Relaxed structures from a DFT study of one Ru atom on free-standing monolayer 1T-TiS2 with one S vacancy in the upper face

They can include metastable forms and reference structures, such as a clean host or a free molecule. Learned potentials proposed many of the starting structures, and made any amorphous part.

A slab (RuS31Ti16), relaxed in r2SCAN+rVV10:
48
Lattice="13.645 0 0 -6.8225 11.8169 0 0 0 17" pbc="T T F"
S 4.909 10.86 6.796
S -4.971 10.962 6.936
S 0.033 1.955 7.091
S 10.118 2.004 7.127
S 3.56 2.067 7.083
S 6.752 7.681 7.088
S 6.779 2.026 7.18
S 5.116 4.846 7.231
S 1.717 4.944 7.192
S -1.754 4.951 7.185
S 3.41 7.825 7.201
S -3.44 7.883 7.217
S -0.004 7.898 7.228
S -1.663 10.848 7.214
S 8.49 4.937 7.251
S 1.737 10.833 7.3
Ti 6.805 9.922 7.852
Ti 11.848 1.022 8.237
Ti 1.956 1.108 8.293
Ti 8.322 1.074 8.509
Ti -0.004 3.922 8.524
Ti 10.215 3.995 8.636
Ti -1.726 6.916 8.605
Ti 1.639 6.874 8.628
Ti 5.054 6.866 8.593
Ti 8.469 6.955 8.639
Ti 3.568 9.787 8.59
Ti -3.359 9.878 8.55
Ti 5.141 0.961 8.652
Ti 3.442 4.001 8.685
Ti 6.797 4.004 8.724
Ti 0.092 9.857 8.685
S 8.294 9.087 9.817
S 3.289 0.029 9.933
S 1.656 2.842 9.91
S 11.962 2.84 9.86
Ru 6.234 10.404 9.918
S 8.551 2.889 10.029
S -0.036 5.867 10.001
S 10.21 5.924 10.025
S -1.772 8.881 10.011
S 1.728 8.857 10.032
S 6.855 0.01 10.062
S 5.098 2.957 10.075
S 3.345 5.882 10.064
S 6.839 5.928 10.077
S 4.172 11.614 10.064
S 4.898 8.586 10.204

A slab (RuS31Ti16), relaxed in r2SCAN+rVV10:
48
Lattice="13.645 0 0 -6.8225 11.8169 0 0 0 17" pbc="T T F"
S -0.081 2.026 6.868
S -5.11 10.735 6.87
S 3.582 2.068 6.998
S 10.101 2.06 6.977
S 6.834 7.718 6.983
S 5.165 10.861 7.039
S 6.844 1.999 7.139
S 1.733 4.935 7.068
S 5.15 4.928 7.143
S 8.494 4.903 7.147
S -1.753 4.957 7.072
S -3.405 7.821 7.073
S 0.016 7.889 7.071
S 3.432 7.855 7.086
S -1.681 10.85 7.065
S 1.695 10.86 7.083
Ti 1.692 0.977 8.019
Ti 11.743 1.15 8.18
Ti 6.866 9.599 8.182
Ti -0.019 3.98 8.386
Ti -3.386 9.816 8.393
Ti 3.463 9.88 8.432
Ti 5.091 0.979 8.508
Ti 3.396 3.925 8.504
Ti 10.2 4.008 8.537
Ti 8.565 6.836 8.544
Ti -1.697 6.907 8.497
Ti 1.701 6.93 8.479
Ti 0.024 9.841 8.481
Ti 8.44 0.976 8.553
Ti 6.807 3.93 8.62
Ti 5.064 6.827 8.562
S 10.351 0.044 9.797
S 12 2.837 9.817
S 5.211 8.946 9.8
S 8.455 8.976 9.819
S 1.635 2.937 9.857
S 0.011 5.89 9.866
S 3.392 5.92 9.934
S -1.718 8.884 9.871
S 1.737 8.883 9.878
S -3.464 11.771 9.856
S 0.002 11.798 9.937
S 5.072 2.931 9.957
S 8.545 2.947 9.965
S -3.372 5.93 9.963
S 6.824 5.93 9.968
Ru 1.216 0.71 10.132

A slab (RuS31Ti16), relaxed in r2SCAN+rVV10:
48
Lattice="13.645 0 0 -6.8225 11.8169 0 0 0 17" pbc="T T F"
S -5.047 10.792 6.853
S -0.041 1.946 7.046
S 3.458 2.006 7.001
S 10.084 2.056 6.984
S 6.814 7.819 7.001
S 5.117 10.88 7.046
S 6.797 2.002 7.088
S 1.686 4.937 7.102
S 5.078 4.946 7.107
S 8.487 4.93 7.088
S -1.749 4.96 7.102
S -3.411 7.905 7.113
S -0.011 7.884 7.118
S 3.39 7.888 7.102
S -1.729 10.818 7.112
S 1.653 10.852 7.102
Ti 11.672 1.139 8.238
Ti 1.733 0.94 8.261
Ti 6.875 9.846 8.261
Ti 5.06 0.994 8.44
Ti 8.492 6.938 8.441
Ti 8.397 0.97 8.528
Ti -0.001 3.93 8.468
Ti 3.399 3.95 8.516
Ti 6.799 3.953 8.541
Ti 10.181 4.059 8.528
Ti -1.734 6.924 8.51
Ti 1.672 6.913 8.535
Ti 5.102 6.899 8.516
Ti -0.041 9.857 8.51
Ti 3.419 9.853 8.468
Ti -3.508 9.903 8.561
S 10.279 0.064 9.822
S 1.635 2.831 9.832
S 11.907 2.883 9.822
S 5.188 8.985 9.832
S 6.794 0.003 9.93
S 3.406 0.096 9.928
S 5.075 2.96 9.906
S 8.486 2.978 9.914
S -0.016 5.886 9.906
S 3.407 5.911 9.918
S 6.796 5.942 9.906
S 10.217 5.932 9.93
S 8.442 8.818 9.928
S -1.757 8.892 9.931
S 1.717 8.887 9.906
Ru -5.561 11.087 10.147

A slab (RuS31Ti16, net moment 2 μB), relaxed in r2SCAN+rVV10:
48
Lattice="13.645 0 0 -6.8225 11.8169 0 0 0 17" pbc="T T F"
Ru -5.054 8.809 6.633
S 6.673 7.696 7.19
S 10.106 2.048 7.333
S 3.542 2.07 7.347
S -3.196 7.765 7.33
S 6.818 1.999 7.432
S 8.527 4.898 7.405
S -1.666 10.824 7.409
S -5.206 10.967 7.36
S -1.672 4.916 7.499
S 1.708 4.928 7.513
S 5.107 4.916 7.483
S 0.031 7.85 7.496
S 3.388 7.858 7.493
S 1.689 10.812 7.461
S 5.125 10.873 7.464
S -0.006 1.901 7.56
Ti 6.808 9.571 8.517
Ti 11.634 1.127 8.646
Ti 2.009 1.167 8.682
Ti 8.566 6.921 8.673
Ti -3.46 9.837 8.681
Ti 5.209 0.974 8.872
Ti 8.418 0.979 8.872
Ti -0.011 3.894 8.886
Ti 6.82 3.948 8.922
Ti 3.453 4.008 8.915
Ti 10.203 4.04 8.885
Ti 1.693 6.906 8.889
Ti -0.012 9.832 8.885
Ti 3.385 9.853 8.872
Ti 5.053 6.825 8.96
Ti -1.642 6.88 8.983
S 8.464 8.887 10.116
S 10.279 0.038 10.229
S 11.894 2.891 10.231
S 6.878 5.948 10.223
S -1.772 8.894 10.244
S 5.212 8.907 10.175
S -3.475 11.795 10.171
S 1.732 2.881 10.259
S 5.138 2.946 10.297
S 8.526 2.965 10.274
S 0.008 5.885 10.341
S 10.18 5.952 10.261
S 1.719 8.877 10.302
S -0.015 11.78 10.315
S 3.414 5.913 10.367

A slab (RuS31Ti16), relaxed in r2SCAN+rVV10:
48
Lattice="13.645 0 0 -6.8225 11.8169 0 0 0 17" pbc="T T F"
S 0.316 2.111 6.673
S 9.846 2.073 6.856
S 3.637 2.093 7.007
S -1.72 4.858 7.098
S 1.815 4.991 7.106
S 6.801 7.749 7.116
S -3.424 7.815 7.133
S -5.143 10.829 7.08
S -1.672 10.832 7.137
S 6.784 2 7.242
S 8.456 4.923 7.17
S 5.176 4.973 7.242
S 0.008 7.863 7.152
S 1.715 10.835 7.206
S 3.414 7.908 7.26
S 5.139 10.91 7.269
Ti 11.933 1.464 7.507
Ti 2 1.149 8.15
Ti 0.148 4.01 8.371
Ti 6.893 9.605 8.357
Ti 10.132 3.934 8.511
Ti -1.72 6.819 8.515
Ti -3.435 9.844 8.48
Ti 8.557 0.939 8.62
Ti 5.231 0.963 8.629
Ti 3.48 4.038 8.619
Ti 8.576 6.804 8.622
Ti 1.732 6.967 8.603
Ti -0.097 9.771 8.57
Ti 6.803 3.932 8.715
Ti 5.09 6.877 8.676
Ti 3.289 9.906 8.694
Ru 5.075 11.777 9.47
S 12.02 2.436 9.585
S 3.29 0.043 9.818
S 1.668 2.827 9.781
S -0.027 5.772 9.906
S -1.764 8.825 9.942
S -5.127 8.923 9.916
S 8.594 2.944 10.016
S -3.361 5.857 9.972
S 5.231 9.15 10.014
S -0.079 11.759 10.026
S 5.103 2.953 10.056
S 3.377 5.94 10.069
S 6.83 5.942 10.071
S 1.588 8.805 10.054
S 2.952 11.65 10.327

A slab (RuS31Ti16), relaxed in r2SCAN+rVV10:
48
Lattice="13.645 0 0 -6.8225 11.8169 0 0 0 17" pbc="T T F"
S 0.097 2.059 6.636
S 6.618 2.064 6.632
S 3.362 7.714 6.635
S 10.179 1.937 6.746
S -1.75 4.947 6.72
S 1.689 4.91 6.727
S 8.456 4.938 6.749
S -3.472 7.89 6.744
S -0.062 7.869 6.719
S -1.773 10.853 6.748
S 1.687 10.861 6.747
S 3.368 1.996 6.768
S 5.051 4.912 6.767
S 6.766 7.85 6.78
S -5.142 10.86 6.78
S 4.962 10.898 6.846
Ti 8.206 1.149 7.88
Ti 12.128 1.208 7.918
Ti 3.293 9.536 7.918
Ti 6.747 9.868 8.016
Ti 10.181 3.947 8.114
Ti -1.751 6.897 8.132
Ti 8.515 6.875 8.15
Ti -3.421 9.832 8.147
Ti -0.052 9.855 8.113
Ti 1.728 1.018 8.209
Ti 4.973 0.985 8.211
Ti -0.014 4.04 8.156
Ti 3.35 3.951 8.224
Ti 6.729 4.029 8.211
Ti 1.592 6.819 8.156
Ti 5.08 6.82 8.208
S 6.849 0.051 9.484
S 8.477 2.871 9.484
S 11.88 2.931 9.503
S 1.675 8.89 9.503
S 13.495 0.179 9.583
S 1.647 2.993 9.602
S 5.067 2.96 9.605
S -0.09 5.937 9.598
S 3.328 5.904 9.602
S 6.794 5.928 9.621
S 10.203 5.879 9.552
S -1.716 8.869 9.552
S 4.867 8.867 9.584
S -3.462 11.798 9.619
S -5.04 8.797 9.661
Ru 6.737 9.874 10.368

A slab (RuS31Ti16), relaxed in r2SCAN+rVV10:
48
Lattice="13.645 0 0 -6.8225 11.8169 0 0 0 17" pbc="T T F"
S -0.168 2.069 6.762
S -5.197 10.598 6.79
S 3.583 1.991 6.952
S 6.712 2.064 7.043
S 3.338 7.683 6.969
S -1.806 4.938 7.133
S 1.657 4.878 7.078
S 5.039 4.872 7.118
S 8.457 4.9 7.087
S -0.106 7.864 7.124
S -1.76 10.868 7.148
S 4.94 10.913 7.128
S 10.146 1.95 7.181
S -3.505 7.935 7.215
S 6.779 7.898 7.188
S 1.69 10.864 7.177
Ti 1.661 0.934 7.676
Ti 12.08 1.164 8.295
Ti 3.328 9.479 8.268
Ti 8.227 1.152 8.366
Ti 8.463 6.712 8.395
Ti -0.065 4.025 8.487
Ti 1.564 6.756 8.526
Ti 5.134 6.83 8.518
Ti 0.005 9.813 8.53
Ti 6.678 10.017 8.502
Ti 5.013 0.966 8.559
Ti 3.355 3.932 8.551
Ti 10.232 3.911 8.59
Ti 6.685 3.97 8.617
Ti -1.834 6.984 8.575
Ti -3.5 10.013 8.55
S 1.599 2.622 9.685
Ru 1.516 0.168 9.777
S 4.954 8.838 9.836
S 6.867 0.027 9.902
S 8.465 2.898 9.931
S 11.887 2.95 9.91
S 3.317 5.832 9.927
S 1.709 8.839 9.875
S -1.744 8.876 9.949
S 5.029 2.976 9.983
S -0.089 5.865 9.969
S 10.101 5.939 9.952
S 6.816 5.971 9.974
S -5.263 9.566 10.104
S 6.047 11.748 10.133
S -3.049 11.742 10.238

A slab (RuS31Ti16), relaxed in r2SCAN+rVV10:
48
Lattice="13.645 0 0 -6.8225 11.8169 0 0 0 17" pbc="T T F"
S 0.085 2.018 6.748
S 6.6 2.038 6.677
S 3.347 7.718 6.724
S 10.173 1.921 6.795
S 1.667 4.908 6.848
S 5.029 4.927 6.843
S 8.438 4.949 6.784
S -1.753 4.954 6.807
S -0.079 7.864 6.842
S 1.674 10.83 6.822
S 3.326 1.968 6.876
S -3.475 7.929 6.855
S 6.736 7.91 6.862
S -5.189 10.822 6.877
S -1.825 10.812 6.873
S 4.998 10.85 6.919
Ti 8.192 1.12 7.923
Ti 12.087 1.15 7.989
Ti 3.321 9.54 7.997
Ti 4.965 0.946 8.249
Ti 10.189 3.943 8.157
Ti 6.738 4.015 8.244
Ti 8.473 6.91 8.151
Ti -0.063 9.835 8.216
Ti 1.668 0.97 8.33
Ti 3.357 3.927 8.327
Ti -0.034 4.027 8.26
Ti 1.574 6.811 8.281
Ti 5.098 6.844 8.286
Ti -1.809 6.907 8.251
Ti 6.767 9.883 8.34
Ti -3.52 9.87 8.37
S 8.451 2.87 9.511
S 6.877 0.054 9.554
S 11.824 2.916 9.569
S 10.151 5.865 9.611
S 1.691 8.912 9.595
S 4.954 8.874 9.617
S 13.377 0.134 9.675
S 1.622 2.969 9.702
S 5.076 2.974 9.655
S -0.113 5.921 9.705
S 3.342 5.911 9.683
S 6.767 5.883 9.669
S -1.748 8.866 9.683
S 3.483 0.068 9.788
S 8.432 8.698 9.754
Ru -5.243 10.858 10.323

A slab (RuS31Ti16), relaxed in r2SCAN+rVV10:
48
Lattice="13.645 0 0 -6.8225 11.8169 0 0 0 17" pbc="T T F"
S 6.72 7.529 6.733
S -4.934 11.185 6.773
S -3.487 7.909 6.957
S -1.618 10.924 6.991
S 6.885 2.047 7.075
S 3.453 2.076 7.072
S 5.091 4.94 7.116
S 8.564 4.856 7.06
S 1.604 4.979 7.149
S 0.009 7.944 7.051
S -1.664 4.897 7.155
S 3.414 8.003 7.15
S 1.766 10.886 7.184
S 10.323 1.926 7.27
S 5.145 10.952 7.415
Ti 7.263 9.576 7.524
Ti -3.27 9.895 8.301
Ti 5.219 1.049 8.447
Ti 8.538 6.75 8.395
Ti -1.796 7.052 8.402
Ti 3.416 4.045 8.503
Ti 6.78 3.962 8.529
Ti 1.707 6.987 8.469
Ti 5.127 7 8.513
Ti 0.077 9.901 8.46
Ti 2.042 0.96 8.553
Ti 8.435 1.028 8.591
Ti 10.249 3.902 8.567
Ti -0.053 4.303 8.745
Ti 3.411 9.809 8.75
Ti 11.663 0.908 8.977
Ru 6.051 10.164 9.396
S 8.315 9.019 9.533
S 1.655 2.976 9.794
S -1.784 8.945 9.845
S 6.768 0.01 9.944
S 0.119 0.383 9.885
S 5.12 3.007 9.918
S 3.342 5.923 9.903
S -3.465 6.03 9.866
S 6.849 5.984 9.871
S -3.3 11.797 9.901
S 8.496 3.026 9.973
S -1.7 3.073 10.022
S -0.062 6.127 10.006
S 1.56 8.853 9.996
S 3.205 11.816 10.231
S 4.753 8.536 10.267

A slab (RuS31Ti16), relaxed in r2SCAN+rVV10:
48
Lattice="13.645 0 0 -6.8225 11.8169 0 0 0 17" pbc="T T F"
S 2.037 5.043 6.819
S -2.073 5.052 6.791
S 3.481 2.01 7.117
S 6.839 1.97 7.141
S 10.174 1.998 7.127
S 6.836 7.765 7.083
S -3.487 7.931 7.139
S -0.014 7.867 7.096
S 3.491 7.904 7.131
S 5.208 4.92 7.152
S 8.468 4.941 7.176
S -1.731 10.829 7.167
S 1.731 10.814 7.168
S -5.194 10.898 7.31
S 5.171 10.889 7.299
S 0 1.929 7.41
Ti -0.027 4.444 7.549
Ti 1.825 6.955 8.443
Ti 6.807 9.536 8.427
Ti 3.523 3.971 8.55
Ti 10.253 3.952 8.533
Ti -1.835 7.023 8.454
Ti 0.007 9.806 8.504
Ti 5.236 0.94 8.585
Ti 8.412 0.948 8.607
Ti 11.671 1.119 8.571
Ti 1.981 1.17 8.565
Ti 6.845 3.9 8.612
Ti 5.098 6.799 8.605
Ti 8.526 6.783 8.62
Ti -3.5 9.935 8.621
Ti 3.461 9.901 8.62
Ru -0.061 3.057 9.428
S -0.007 5.591 9.582
S -1.688 8.793 9.948
S 1.679 8.787 9.929
S 8.489 2.929 9.983
S 5.163 2.951 9.991
S -3.368 5.924 9.952
S 3.347 5.919 9.951
S 6.832 5.889 10.029
S 5.173 8.86 9.985
S 8.455 8.872 9.978
S -0.006 11.731 10.026
S -3.359 11.797 10.036
S 3.375 11.765 10.045
S 2.064 2.837 10.19
S 11.49 2.836 10.209

A slab (RuS31Ti16), relaxed in r2SCAN+rVV10:
48
Lattice="13.645 0 0 -6.8225 11.8169 0 0 0 17" pbc="T T F"
S 5.024 10.784 6.851
S 0.014 1.933 7.048
S 3.533 2.044 6.981
S 10.159 1.996 6.995
S 6.805 7.806 6.989
S -5.142 10.87 7.042
S 6.822 1.994 7.081
S -1.711 4.924 7.098
S 5.132 4.918 7.08
S 8.545 4.938 7.098
S 1.724 4.951 7.099
S -3.413 7.879 7.095
S -0.015 7.874 7.115
S 3.384 7.9 7.111
S -1.674 10.842 7.098
S 1.704 10.806 7.11
Ti 1.949 1.128 8.239
Ti 6.745 9.826 8.247
Ti 11.879 0.924 8.259
Ti 8.558 0.987 8.434
Ti 5.129 6.924 8.431
Ti 5.22 0.953 8.523
Ti -0.032 3.913 8.466
Ti 6.814 3.934 8.533
Ti 10.217 3.941 8.51
Ti 3.436 4.048 8.522
Ti -1.691 6.904 8.532
Ti 1.709 6.908 8.506
Ti 8.52 6.877 8.511
Ti -3.448 9.832 8.464
Ti 0.015 9.85 8.508
Ti 3.478 9.892 8.565
S 3.344 0.054 9.818
S 11.982 2.822 9.831
S 1.716 2.875 9.82
S 8.43 8.976 9.825
S 10.208 0.096 9.927
S 8.542 2.95 9.901
S 5.135 2.971 9.91
S -0.011 5.878 9.904
S 3.404 5.921 9.925
S 6.822 5.934 9.898
S 10.209 5.899 9.914
S 5.188 8.807 9.918
S -1.743 8.875 9.904
S 1.734 8.884 9.93
S 0 11.81 9.927
Ru 5.512 11.072 10.149

A slab (RuS31Ti16, net moment 2 μB), relaxed in r2SCAN+rVV10:
48
Lattice="13.645 0 0 -6.8225 11.8169 0 0 0 17" pbc="T T F"
S 0.326 2.111 6.685
S 9.862 2.074 6.85
S 3.644 2.092 7.014
S -1.712 4.865 7.108
S 1.822 4.989 7.121
S 6.808 7.749 7.113
S -3.411 7.821 7.136
S -5.132 10.828 7.092
S -1.66 10.831 7.147
S 6.794 1.998 7.241
S 8.46 4.92 7.17
S 5.182 4.97 7.246
S 0.019 7.865 7.163
S 1.731 10.832 7.206
S 3.425 7.901 7.264
S 5.156 10.895 7.273
Ti 11.944 1.46 7.517
Ti 2.01 1.149 8.162
Ti 0.148 4.01 8.392
Ti 6.904 9.599 8.372
Ti 10.127 3.954 8.511
Ti -1.713 6.83 8.523
Ti -3.428 9.85 8.496
Ti 8.573 0.935 8.609
Ti 5.247 0.97 8.631
Ti 3.486 4.039 8.626
Ti 8.583 6.821 8.617
Ti 1.744 6.968 8.615
Ti -0.084 9.779 8.574
Ti 6.811 3.944 8.714
Ti 5.109 6.876 8.683
Ti 3.312 9.896 8.695
Ru 5.098 11.796 9.459
S 12.033 2.456 9.593
S 3.306 0.046 9.827
S 1.681 2.826 9.793
S -0.018 5.779 9.916
S -1.745 8.826 9.95
S -5.104 8.918 9.927
S 8.611 2.945 10.009
S -3.344 5.849 9.979
S 5.242 9.136 10.023
S -0.058 11.762 10.027
S 5.119 2.952 10.059
S 3.393 5.938 10.077
S 6.846 5.941 10.079
S 1.605 8.809 10.06
S 2.974 11.656 10.315

A slab (RuS31Ti16), relaxed in r2SCAN+rVV10:
48
Lattice="13.645 0 0 -6.8225 11.8169 0 0 0 17" pbc="T T F"
S 6.837 7.586 6.65
S 5.14 10.588 6.643
S 3.418 7.71 6.79
S 0.037 7.847 6.845
S -3.341 7.851 6.784
S -4.972 10.961 6.769
S 6.852 2.008 6.939
S 8.531 4.883 6.881
S -1.611 10.859 6.852
S 1.733 10.888 6.863
S 3.463 2.003 6.955
S 5.124 4.818 6.962
S -1.579 4.816 7.106
S 1.615 4.774 7.104
S 10.304 2.055 7.173
Ti 7.039 9.629 7.757
Ti 3.423 9.729 8.072
S -0.357 1.25 8.229
Ti 8.556 6.93 8.207
Ti -3.289 9.8 8.17
Ti 8.414 0.956 8.337
Ti 5.159 6.836 8.266
Ti -1.68 6.948 8.277
Ti 1.749 6.887 8.254
Ti 0.055 9.799 8.26
Ti 2.028 0.954 8.36
Ti 5.234 0.952 8.368
Ti 6.793 3.916 8.43
Ti 10.119 4.23 8.359
Ti 3.403 3.955 8.466
Ti -0.056 4.093 8.793
Ru 5.401 11.116 8.85
Ti 11.238 1.698 9.211
S -5.136 8.908 9.496
S 5.273 8.9 9.524
S 1.771 8.822 9.631
S 3.461 5.955 9.739
S 6.86 5.951 9.692
S -3.446 6.103 9.746
S -1.672 8.908 9.674
S 5.189 2.921 9.829
S 8.617 2.951 9.798
S -3.362 11.728 9.767
S 0.036 11.735 9.782
S 1.794 2.878 9.852
S 0.046 6.093 9.868
S 3.335 11.647 9.957
S -1.765 3.54 10.357

A slab (RuS31Ti16, net moment 2 μB), relaxed in r2SCAN+rVV10:
48
Lattice="13.645 0 0 -6.8225 11.8169 0 0 0 17" pbc="T T F"
S 3.506 2.029 7.004
S 10.066 2.061 7.025
S 6.815 7.696 7.023
S 0.006 1.986 7.062
S 6.793 1.983 7.123
S -1.727 4.943 7.086
S 5.108 4.9 7.122
S 8.502 4.916 7.089
S 1.727 4.96 7.104
S -3.409 7.862 7.085
S 0.005 7.887 7.114
S -5.106 10.842 7.062
S -1.669 10.845 7.104
S 3.395 7.886 7.159
S 1.697 10.825 7.161
S 5.131 10.848 7.313
Ti 1.925 1.116 8.269
Ti 11.805 1.25 8.325
Ti 6.98 9.609 8.321
Ti -0.005 3.967 8.461
Ti 3.441 4.038 8.549
Ti 10.165 4.002 8.524
Ti 8.533 6.805 8.529
Ti -1.702 6.903 8.477
Ti 1.686 6.892 8.533
Ti -3.39 9.83 8.46
Ti -0.009 9.844 8.533
Ti 5.21 0.965 8.552
Ti 8.543 1 8.561
Ti 6.784 3.915 8.561
Ti 5.127 6.906 8.557
Ti 3.335 9.806 8.584
Ru 5.407 11.008 9.628
S 3.325 0.036 9.837
S 1.687 2.872 9.839
S -1.697 2.986 9.89
S -3.403 5.919 9.935
S -0.023 5.896 9.911
S -5.095 8.868 9.888
S -1.737 8.858 9.912
S 10.161 0.163 9.979
S 5.106 2.956 9.951
S 8.521 3.002 9.953
S 3.372 5.894 9.971
S 6.854 5.891 9.951
S 5.213 8.728 9.977
S 1.669 8.85 9.996
S -0.039 11.797 9.973

A slab (RuS31Ti16, net moment 2 μB), relaxed in r2SCAN+rVV10:
48
Lattice="13.645 0 0 -6.8225 11.8169 0 0 0 17" pbc="T T F"
S -4.845 11.046 6.683
S 6.712 7.504 6.849
S 3.62 2.111 7.013
S -0.023 1.96 7.087
S 10.104 2.021 7.113
S -1.769 4.953 7.133
S 1.715 4.966 7.144
S -3.481 7.904 7.108
S -1.603 10.902 7.119
S 6.884 2.005 7.245
S 5.114 4.886 7.241
S 8.479 4.87 7.17
S -0.017 7.901 7.16
S 3.41 7.9 7.206
S 1.72 10.832 7.262
S 5.179 10.834 7.269
Ti 7.224 9.615 7.514
Ti 1.985 1.167 8.161
Ti 11.755 1.177 8.368
Ti -3.288 9.942 8.392
Ti -0.021 3.924 8.489
Ti 8.472 6.796 8.512
Ti -1.775 6.921 8.52
Ti 5.226 0.999 8.625
Ti 10.185 4.025 8.616
Ti 3.448 4.058 8.63
Ti 1.591 6.857 8.572
Ti 5.083 6.96 8.611
Ti 0.069 9.85 8.614
Ti 8.494 0.987 8.679
Ti 6.804 3.925 8.713
Ti 3.388 9.738 8.695
Ru 5.928 10.33 9.456
S 8.13 9.194 9.591
S 3.273 0.044 9.791
S 1.677 2.844 9.825
S -1.665 2.939 9.924
S -0.068 5.894 9.946
S -1.841 8.913 9.915
S 3.318 5.887 10.025
S -3.445 5.998 9.976
S 6.841 5.986 10.009
S 3.702 11.789 10.019
S 5.101 2.96 10.058
S 8.555 2.959 10.076
S 1.593 8.806 10.058
S 0.003 11.788 10.078
S 4.742 8.565 10.317

A slab (RuS31Ti16, net moment 2 μB), relaxed in r2SCAN+rVV10:
48
Lattice="13.645 0 0 -6.8225 11.8169 0 0 0 17" pbc="T T F"
Ru 6.819 11.801 6.842
S 3.534 2.035 7.141
S 10.092 2.036 7.138
S -0.016 2.178 7.088
S 6.814 7.715 7.142
S -4.927 10.708 7.081
S 4.913 10.715 7.086
S 6.81 1.975 7.321
S 5.124 4.905 7.326
S 8.503 4.904 7.322
S -1.755 4.965 7.298
S 1.741 4.966 7.304
S -3.393 7.797 7.294
S 3.377 7.801 7.303
S -0.007 7.865 7.332
S -1.642 10.829 7.294
S 1.631 10.831 7.297
Ti 11.745 1.08 8.349
Ti 1.883 1.073 8.352
Ti 6.819 9.626 8.352
Ti -0.017 3.917 8.628
Ti -3.42 9.841 8.623
Ti 3.408 9.847 8.628
Ti 5.161 0.94 8.72
Ti 8.467 0.939 8.717
Ti 3.394 3.983 8.725
Ti 10.221 3.984 8.72
Ti 5.06 6.858 8.726
Ti 8.583 6.862 8.719
Ti 6.811 3.934 8.804
Ti -1.687 6.891 8.755
Ti 1.678 6.898 8.757
Ti -0.013 9.805 8.754
S 3.293 0.036 9.975
S 10.331 0.043 9.978
S 1.687 2.814 9.973
S 11.938 2.821 9.977
S 5.215 8.926 9.974
S 8.423 8.919 9.973
S 5.088 2.927 10.124
S 8.544 2.93 10.122
S -0.011 5.849 10.13
S 6.815 5.921 10.125
S -1.749 8.873 10.129
S 1.736 8.876 10.13
S 6.813 0.002 10.156
S 3.413 5.891 10.158
S 10.214 5.892 10.157

A slab (S31Ti16), relaxed in r2SCAN+rVV10:
47
Lattice="13.645 0 0 -6.8225 11.8169 0 0 0 17" pbc="T T F"
S 6.819 2.039 7.006
S -3.445 7.902 7
S -0.003 7.913 7.026
S 3.421 7.913 7.017
S -1.708 10.877 7.022
S 1.712 10.883 7.025
S 3.35 1.973 7.124
S 10.307 1.974 7.132
S -1.642 4.92 7.122
S 1.623 4.934 7.139
S 5.09 4.961 7.068
S 8.541 4.952 7.055
S 6.809 7.943 7.063
S -5.12 10.946 7.114
S 5.105 10.964 7.138
Ti 5.201 1.032 8.441
Ti 8.442 1.046 8.431
Ti 8.521 6.941 8.446
Ti -1.765 7.014 8.437
Ti 1.746 6.99 8.423
Ti -3.366 9.809 8.444
Ti 3.387 9.822 8.417
Ti -0.006 9.894 8.379
Ti 3.396 3.958 8.507
Ti 6.819 3.998 8.463
Ti 10.228 3.992 8.489
Ti 5.147 6.914 8.491
Ti 6.839 9.906 8.497
Ti 1.982 0.854 8.706
Ti 11.668 0.895 8.735
Ti -0.032 4.291 8.727
S 0.001 0.101 9.846
S 1.641 2.958 9.834
S 1.702 8.912 9.848
S 6.827 0.019 9.861
S -1.678 2.98 9.877
S 5.127 2.994 9.876
S 8.504 2.999 9.873
S -3.43 5.972 9.871
S 3.405 5.965 9.869
S 6.82 5.952 9.879
S -5.113 8.89 9.875
S -1.676 8.919 9.872
S 5.1 8.902 9.865
S 0.003 6.115 9.997
S -3.269 11.779 10
S 3.274 11.779 9.998
